Relaxed structures from a DFT study of the aqueous oxidation of the Si-H bond of Si(SiH3)F2-H (a cluster model of silicon) by H2O2; 3 further explicit waters, multistep oxidation

They can include metastable forms and fragments. Learned potentials proposed many of the starting structures.

The reactants' complex (2 F, 12 H, 5 O and 2 Si atoms, singlet), relaxed in B3LYP-D4 in a continuum of water:
21
pbc="F F F"
F 1.054 -2.462 -2.157
Si 0.231 -1.24 -1.438
F 1.453 -0.497 -0.65
Si -0.641 0.075 -3.167
H -0.625 -1.945 -0.473
O -1.124 0.634 -0.312
O -2.159 0.216 0.593
O 1.651 0.166 2.117
O 0.217 2.341 1.213
O -0.77 -1.13 2.453
H -0.136 -0.412 -4.478
H -2.121 -0.026 -3.154
H -0.223 1.486 -2.984
H -0.618 1.332 0.206
H -1.664 -0.333 1.269
H 2.402 0.11 2.728
H 1.972 -0.177 1.265
H 0.781 2.961 0.726
H 0.835 1.693 1.624
H -0.645 -2.061 2.212
H 0.13 -0.732 2.409

The products' complex (2 F, 12 H, 5 O and 2 Si atoms, singlet), relaxed in B3LYP-D4 in a continuum of water:
21
pbc="F F F"
F 1.882 -0.383 -3.047
Si 1.301 0.193 -1.651
F 1.785 1.734 -1.669
Si 2.25 -0.971 0.139
H 0.462 1.646 1.798
O -1.246 -1.059 1.963
O -0.312 0.235 -1.725
O -0.499 1.568 1.889
O -1.703 -1.627 -0.629
O -1.51 2.463 -0.514
H 1.619 -2.31 0.218
H 3.709 -1.104 -0.092
H 1.998 -0.213 1.388
H -0.934 -0.117 1.962
H -1.181 1.713 -1.055
H -0.866 -0.528 -1.328
H -0.866 1.934 1.046
H -0.52 -1.567 2.357
H -1.528 -1.494 0.343
H -1.366 -2.512 -0.836
H -2.476 2.398 -0.554

An intermediate (2 F, 12 H, 5 O and 2 Si atoms, singlet), relaxed in B3LYP-D4 in a continuum of water:
21
pbc="F F F"
F 2.497 1.467 1.961
Si 1.815 0.137 1.102
F 2.143 0.889 -0.353
Si -0.248 0.576 2.17
H 2.903 -0.777 1.517
O 0.963 -1.238 0.231
O 1.869 -2.009 -0.615
O -0.829 -0.74 -1.497
O 0.168 1.519 -2.228
O -3.216 -0.528 -0.518
H -0.688 1.963 1.846
H -0.048 0.514 3.645
H -1.373 -0.339 1.839
H -0.155 -0.971 -0.745
H -0.515 0.162 -1.861
H -1.76 -0.629 -1.097
H 0.969 1.467 -1.669
H 0.494 1.544 -3.142
H -3.17 -0.38 0.442
H -3.69 0.245 -0.866
H 1.872 -2.871 -0.162
